Relaxed structures from a DFT study of SiMe3(NHSiMe3) adsorbed on hydroxylated α-Al2O3(0001), with 15.3 bridging OH per nm²

They can include metastable forms and reference structures, such as a clean host or a free molecule. Learned potentials proposed many of the starting structures, and made any amorphous part.

A slab (Al49C6H40NO84Si2), relaxed in r2SCAN+rVV10 with the first 35 atoms held:
182
Lattice="12.5758 0 0 -6.2879 10.891 0 0 0 31" pbc="T T F"
Al 0.001 0 5
Al 8.085 1.556 5
Al 3.594 3.112 5
Al -0.897 4.668 5
Al 7.187 6.224 5
Al 2.696 7.78 5
Al -1.796 9.335 5
O 11.002 0.59 5.137
O 1.299 1.069 5.137
O 3.871 1.453 5.137
O 6.511 2.146 5.137
O 9.383 2.625 5.137
O -0.621 3.009 5.137
O 2.019 3.702 5.137
O 4.892 4.181 5.137
O 7.464 4.565 5.137
O -2.472 5.258 5.137
O 0.401 5.737 5.137
O 2.972 6.121 5.137
O 5.612 6.814 5.137
O -4.091 7.293 5.137
O -1.519 7.677 5.137
O 1.121 8.369 5.137
O 3.994 8.848 5.137
O 6.565 9.233 5.137
O -3.37 9.925 5.137
O -0.498 10.404 5.137
O 2.074 10.789 5.137
Al 5.391 1.038 6.002
Al 0.899 2.594 6.002
Al 8.984 4.149 6.002
Al 4.492 5.705 6.002
Al 0.001 7.261 6.002
Al -4.49 8.817 6.002
Al 3.594 10.373 6.002
Al 2.696 0.519 6.281
Al 10.78 2.075 6.281
Al 6.289 3.631 6.281
Al 1.797 5.187 6.281
Al -2.694 6.742 6.281
Al 5.39 8.298 6.281
Al 0.899 9.854 6.281
O 4.275 0.066 7.283
O 6.788 0.559 7.279
O 9.598 0.933 7.278
O -0.216 1.622 7.28
O 2.298 2.115 7.278
O 5.106 2.488 7.28
O 7.868 3.177 7.281
O 10.382 3.671 7.278
O 0.615 4.045 7.278
O 3.377 4.734 7.279
O 5.891 5.227 7.277
O 8.699 5.601 7.279
O -1.114 6.289 7.281
O 1.399 6.783 7.278
O 4.208 7.157 7.278
O 6.971 7.845 7.281
O -3.092 8.34 7.28
O -0.283 8.713 7.279
O 2.479 9.4 7.28
O 4.993 9.894 7.278
O -4.774 10.268 7.279
Al 0.002 -0.001 8.149
Al 3.594 3.112 8.15
Al 8.086 1.554 8.151
Al -0.897 4.666 8.152
Al 7.187 6.223 8.151
Al 2.697 7.778 8.151
Al -1.794 9.334 8.152
Al 5.387 1.039 8.612
Al 0.896 2.594 8.611
Al 8.98 4.15 8.612
Al 4.489 5.706 8.611
Al -0.002 7.262 8.611
Al -4.492 8.819 8.612
Al 3.591 10.374 8.611
O 8.361 0.121 9.462
O 11.186 0.478 9.466
O 1.113 0.964 9.463
O 3.868 1.674 9.47
O 6.693 2.033 9.47
O 9.197 2.52 9.465
O -0.623 3.233 9.463
O 2.203 3.59 9.463
O 4.706 4.075 9.462
O 7.462 4.789 9.464
O -2.289 5.146 9.469
O 0.214 5.632 9.466
O 2.97 6.345 9.462
O 5.796 6.701 9.466
O 8.3 7.189 9.466
O -1.52 7.901 9.462
O 1.305 8.258 9.467
O 3.808 8.744 9.466
O 6.565 9.457 9.465
O -3.187 9.815 9.477
O -0.685 10.301 9.47
Al 2.693 0.518 10.396
Al 10.78 2.074 10.387
Al 6.289 3.63 10.388
Al 1.797 5.186 10.384
Al -2.693 6.741 10.387
Al 5.389 8.296 10.386
Al 0.904 9.853 10.386
Al 12.552 0.019 10.716
Al 8.065 1.578 10.723
Al 3.57 3.129 10.718
Al -0.92 4.688 10.724
Al 7.165 6.243 10.721
Al 2.673 7.798 10.723
Al -1.812 9.355 10.723
O 6.946 0.439 11.61
H 4.82 0.608 11.647
O 9.606 1.1 11.567
O -0.42 1.544 11.621
O 2.437 2.004 11.602
H 0.331 2.162 11.637
O 5.109 2.663 11.572
O 7.661 3.099 11.626
O -2.046 3.556 11.608
O 0.623 4.211 11.568
O 3.173 4.656 11.616
O 6.04 5.113 11.612
H 3.924 5.272 11.642
O 8.704 5.774 11.574
O -1.319 6.21 11.627
O 1.548 6.666 11.608
H -0.565 6.823 11.649
O 4.215 7.321 11.567
O 6.761 7.768 11.618
O -2.934 8.223 11.609
H 7.508 8.388 11.628
O -0.272 8.879 11.568
O 2.276 9.32 11.627
O 5.142 9.781 11.61
H 3.031 9.932 11.649
O -4.772 10.444 11.582
O -2.214 10.874 11.646
H 8.414 3.713 11.653
H 7.354 0.148 12.429
H -1.663 3.275 12.442
H 6.437 4.828 12.439
H 1.935 6.384 12.44
H -2.538 7.927 12.433
H 5.532 9.504 12.443
H 9.774 1.346 12.477
H 2.737 1.762 12.484
H 5.253 2.962 12.47
H 0.791 4.46 12.476
H 8.858 6.047 12.478
H 4.384 7.576 12.473
H -0.1 9.13 12.475
H -4.647 10.774 12.473
H 5.942 1.39 13.61
H -4.299 8.694 13.594
H 3.368 3.589 13.753
H 3.601 0.063 13.859
H 0.122 0.531 13.875
N 3.251 0.421 14.749
C 5.913 1.6 14.681
C -4.305 8.693 14.685
C 3.413 3.41 14.831
C 0.26 0.329 14.942
H 6.506 2.502 14.856
H 7.414 8.096 15.007
H -3.396 8.19 15.031
H 6.417 0.774 15.192
H 2.385 3.462 15.206
Si 4.171 1.772 15.34
H 3.962 4.245 15.277
H 5.714 10.594 15.273
Si -4.387 10.423 15.386
H 0.163 1.291 15.455
C 4.263 1.804 17.208
C -4.34 10.302 17.251
H 4.978 2.58 17.5
H 4.613 0.858 17.625
H -5.14 9.63 17.574
H -3.396 9.891 17.612
H 1.785 0.368 17.748
H 3.311 2.052 17.68

A slab (Al49C6H40NO84Si2), relaxed in r2SCAN+rVV10 with the first 35 atoms held:
182
Lattice="12.5758 0 0 -6.2879 10.891 0 0 0 31" pbc="T T F"
Al 0.001 0 5
Al 8.085 1.556 5
Al 3.594 3.112 5
Al -0.897 4.668 5
Al 7.187 6.224 5
Al 2.696 7.78 5
Al -1.796 9.335 5
O 11.002 0.59 5.137
O 1.299 1.069 5.137
O 3.871 1.453 5.137
O 6.511 2.146 5.137
O 9.383 2.625 5.137
O -0.621 3.009 5.137
O 2.019 3.702 5.137
O 4.892 4.181 5.137
O 7.464 4.565 5.137
O -2.472 5.258 5.137
O 0.401 5.737 5.137
O 2.972 6.121 5.137
O 5.612 6.814 5.137
O -4.091 7.293 5.137
O -1.519 7.677 5.137
O 1.121 8.369 5.137
O 3.994 8.848 5.137
O 6.565 9.233 5.137
O -3.37 9.925 5.137
O -0.498 10.404 5.137
O 2.074 10.789 5.137
Al 5.391 1.038 6.002
Al 0.899 2.594 6.002
Al 8.984 4.149 6.002
Al 4.492 5.705 6.002
Al 0.001 7.261 6.002
Al -4.49 8.817 6.002
Al 3.594 10.373 6.002
Al 2.696 0.519 6.281
Al 10.78 2.075 6.281
Al 6.289 3.631 6.281
Al 1.797 5.187 6.281
Al -2.694 6.742 6.281
Al 5.391 8.298 6.281
Al 0.899 9.854 6.281
O 4.276 0.066 7.28
O 6.79 0.559 7.278
O 9.597 0.932 7.28
O -0.217 1.621 7.281
O 2.297 2.115 7.278
O 5.106 2.489 7.278
O 7.869 3.177 7.279
O 10.382 3.671 7.277
O 0.615 4.045 7.279
O 3.377 4.733 7.28
O 5.89 5.227 7.277
O 8.7 5.6 7.278
O -1.114 6.289 7.28
O 1.399 6.784 7.28
O 4.208 7.157 7.279
O 6.971 7.844 7.28
O -3.091 8.338 7.278
O -0.282 8.712 7.28
O 2.478 9.4 7.282
O 4.992 9.894 7.279
O -4.774 10.268 7.278
Al 8.085 1.556 8.15
Al -1.794 9.334 8.15
Al 3.595 3.11 8.152
Al -0.897 4.667 8.151
Al 7.188 6.222 8.15
Al 2.697 7.778 8.152
Al -6.286 10.889 8.151
Al 5.387 1.038 8.612
Al 0.896 2.594 8.612
Al 8.981 4.149 8.611
Al 4.49 5.705 8.611
Al 0 7.262 8.613
Al -4.492 8.817 8.611
Al 3.59 10.374 8.612
O 8.36 0.117 9.471
O 11.184 0.477 9.471
O 1.113 0.963 9.465
O 3.869 1.677 9.463
O 6.695 2.033 9.464
O 9.197 2.519 9.463
O -0.622 3.233 9.464
O 2.203 3.589 9.469
O 4.705 4.075 9.466
O 7.462 4.788 9.462
O -2.289 5.144 9.466
O 0.215 5.632 9.466
O 2.972 6.345 9.462
O 5.798 6.701 9.466
O 8.3 7.187 9.466
O -1.519 7.9 9.465
O 1.304 8.259 9.477
O 3.807 8.744 9.469
O 6.565 9.456 9.46
O -3.186 9.813 9.466
O -0.683 10.299 9.465
Al 2.696 0.518 10.388
Al 10.781 2.074 10.389
Al 6.289 3.629 10.385
Al 1.799 5.184 10.387
Al -2.695 6.74 10.387
Al 5.396 8.296 10.384
Al 0.897 9.853 10.397
Al 12.557 0.021 10.722
Al 8.061 1.573 10.718
Al 3.572 3.131 10.724
Al -0.92 4.687 10.722
Al 7.166 6.242 10.722
Al 2.68 7.798 10.723
Al -1.82 9.354 10.716
O 6.932 0.447 11.608
H 4.823 0.606 11.639
O 9.599 1.109 11.576
O -0.423 1.542 11.625
O 2.446 1.998 11.609
O 5.114 2.655 11.568
O 7.663 3.099 11.617
O -2.045 3.556 11.613
H 8.414 3.716 11.643
O 0.62 4.218 11.574
O 3.172 4.653 11.627
O 6.039 5.11 11.608
H 3.926 5.267 11.647
O 8.707 5.765 11.566
O -1.323 6.211 11.62
O 1.557 6.666 11.608
H -0.574 6.83 11.634
O 4.22 7.322 11.567
O 6.767 7.764 11.626
O -2.942 8.224 11.611
H 7.522 8.376 11.649
O -0.28 8.888 11.583
O 2.28 9.318 11.646
O 5.15 9.772 11.607
H 3.026 9.943 11.649
O -4.766 10.434 11.567
O -2.215 10.878 11.622
H 0.33 2.156 11.654
H 2.83 1.718 12.443
H -1.647 3.272 12.44
H 6.425 4.829 12.44
H 1.952 6.369 12.432
H -2.549 7.945 12.441
H 5.558 9.478 12.426
H 7.252 0.201 12.482
H 9.732 1.426 12.47
H 5.283 2.905 12.476
H 0.775 4.49 12.479
H 8.875 6.016 12.474
H 4.392 7.571 12.475
H -0.163 9.225 12.472
H -4.601 10.683 12.476
H 0.255 7.223 13.576
H 4.29 10.797 13.583
H 7.964 2.044 13.779
H 1.912 9.436 13.845
H -1.551 9.975 13.928
C 10.558 0.061 14.663
C 0.249 7.205 14.667
N 1.601 9.78 14.755
H 11.163 0.946 14.88
C 8.074 1.879 14.854
H -0.628 6.632 14.981
H 1.139 6.663 15.004
C -1.382 9.789 14.993
H 4.765 10.094 15.131
Si 8.824 0.229 15.341
H 7.074 1.966 15.292
H 8.671 2.706 15.252
Si 0.234 8.924 15.397
H -2.233 9.211 15.367
H -1.412 10.764 15.488
C 8.939 0.242 17.207
C 0.304 8.766 17.26
H 9.66 1.011 17.501
H -0.503 8.101 17.58
H 1.246 8.331 17.599
H 3.002 10.181 17.608
H 7.994 0.487 17.694
H 0.164 9.715 17.778

A slab (Al49C6H40NO84Si2), relaxed in r2SCAN+rVV10 with the first 35 atoms held:
182
Lattice="12.5758 0 0 -6.2879 10.891 0 0 0 31" pbc="T T F"
Al 0.001 0 5
Al 8.085 1.556 5
Al 3.594 3.112 5
Al -0.897 4.668 5
Al 7.187 6.224 5
Al 2.696 7.78 5
Al -1.796 9.335 5
O 11.002 0.59 5.137
O 1.299 1.069 5.137
O 3.871 1.453 5.137
O 6.511 2.146 5.137
O 9.383 2.625 5.137
O -0.621 3.009 5.137
O 2.019 3.702 5.137
O 4.892 4.181 5.137
O 7.464 4.565 5.137
O -2.472 5.258 5.137
O 0.401 5.737 5.137
O 2.972 6.121 5.137
O 5.612 6.814 5.137
O -4.091 7.293 5.137
O -1.519 7.677 5.137
O 1.121 8.369 5.137
O 3.994 8.848 5.137
O 6.565 9.233 5.137
O -3.37 9.925 5.137
O -0.498 10.404 5.137
O 2.074 10.789 5.137
Al 5.391 1.038 6.002
Al 0.899 2.594 6.002
Al 8.984 4.149 6.002
Al 4.492 5.705 6.002
Al 0.001 7.261 6.002
Al -4.49 8.817 6.002
Al 3.594 10.373 6.002
Al 2.696 0.519 6.28
Al 10.78 2.075 6.28
Al 6.289 3.631 6.281
Al 1.797 5.187 6.281
Al -2.694 6.742 6.281
Al 5.39 8.298 6.281
Al 0.899 9.854 6.281
O 4.275 0.065 7.28
O 6.789 0.559 7.278
O 9.597 0.932 7.278
O -0.216 1.621 7.28
O 2.297 2.116 7.277
O 5.107 2.489 7.278
O 7.868 3.177 7.28
O 10.382 3.671 7.277
O 0.615 4.045 7.279
O 3.377 4.733 7.281
O 5.89 5.227 7.279
O 8.699 5.601 7.279
O -1.114 6.289 7.281
O 1.399 6.782 7.28
O 4.208 7.156 7.28
O 6.97 7.845 7.281
O -3.092 8.338 7.279
O -0.283 8.712 7.279
O 2.479 9.4 7.282
O 4.992 9.893 7.278
O -4.775 10.268 7.279
Al 3.595 3.11 8.149
Al -6.287 10.89 8.149
Al 8.085 1.554 8.151
Al -0.898 4.666 8.151
Al 7.187 6.222 8.152
Al 2.696 7.777 8.153
Al -1.794 9.334 8.151
Al 5.388 1.038 8.611
Al 0.897 2.594 8.61
Al 8.98 4.15 8.611
Al 4.488 5.706 8.612
Al -0.002 7.261 8.612
Al -4.494 8.817 8.612
Al 3.59 10.372 8.611
O 8.36 0.12 9.464
O 11.185 0.477 9.465
O 1.113 0.964 9.463
O 3.867 1.676 9.46
O 6.696 2.033 9.466
O 9.196 2.519 9.464
O -0.622 3.232 9.461
O 2.202 3.589 9.47
O 4.706 4.075 9.464
O 7.462 4.789 9.465
O -2.289 5.144 9.468
O 0.214 5.63 9.467
O 2.97 6.344 9.466
O 5.795 6.701 9.47
O 8.298 7.188 9.468
O -1.521 7.9 9.464
O 1.304 8.256 9.471
O 3.807 8.744 9.468
O 6.564 9.456 9.464
O -3.188 9.813 9.47
O -0.685 10.3 9.466
Al 2.696 0.519 10.387
Al 10.778 2.073 10.38
Al 6.291 3.628 10.388
Al 1.794 5.182 10.392
Al -2.695 6.74 10.386
Al 5.392 8.298 10.388
Al 0.899 9.853 10.389
Al 12.555 0.021 10.718
Al 8.063 1.576 10.723
Al 3.575 3.13 10.717
Al -0.914 4.683 10.723
Al 7.164 6.243 10.725
Al 2.674 7.8 10.724
Al -1.82 9.356 10.722
O 6.939 0.444 11.613
H 4.821 0.603 11.646
O 9.606 1.1 11.568
O -0.419 1.551 11.61
O 2.449 2.002 11.609
H 0.325 2.178 11.607
O 5.117 2.651 11.557
O 7.663 3.097 11.628
O -2.045 3.554 11.605
O 0.622 4.218 11.583
O 3.179 4.659 11.623
O 6.037 5.11 11.61
H 3.935 5.271 11.634
O 8.705 5.768 11.573
O -1.319 6.212 11.618
O 1.546 6.668 11.608
H -0.565 6.826 11.627
O 4.215 7.325 11.573
O 6.764 7.765 11.63
O -2.942 8.222 11.613
O -0.28 8.885 11.571
O 2.272 9.32 11.631
O 5.144 9.782 11.612
O -4.771 10.441 11.573
O -2.22 10.878 11.629
H 8.415 3.712 11.655
H 7.517 8.379 11.653
H 3.024 9.937 11.652
H 7.338 0.156 12.438
H 2.842 1.714 12.437
H -1.66 3.268 12.437
H 6.419 4.819 12.441
H 1.927 6.352 12.43
H -2.539 7.937 12.437
H 5.545 9.5 12.437
H 9.772 1.364 12.472
H 5.292 2.859 12.474
H 0.776 4.427 12.51
H 8.857 6.035 12.479
H 4.38 7.599 12.474
H -0.13 9.165 12.474
H -4.613 10.712 12.477
H 3.554 3.553 13.639
H -1.794 5.08 13.706
H 0.203 7.41 13.67
H 0.589 1.885 13.762
H 3.946 2.122 14.631
H 1.985 5.418 14.591
C 3.579 3.152 14.656
C 0.039 7.449 14.749
C 0.761 1.882 14.839
C -1.725 4.941 14.788
N 1.232 4.813 14.899
H -0.857 8.048 14.936
H -1.769 3.871 15.009
H 1.199 0.917 15.116
H 4.297 3.74 15.235
H -2.604 5.402 15.248
H 0.884 7.972 15.204
H -0.217 1.932 15.328
Si 1.872 3.269 15.41
Si -0.158 5.723 15.436
C 2.03 3.125 17.272
C -0.276 5.813 17.304
H 2.566 2.206 17.528
H -1.073 6.503 17.596
H 2.587 3.963 17.696
H -0.509 4.843 17.748
H 1.06 3.083 17.772
H 0.655 6.168 17.752
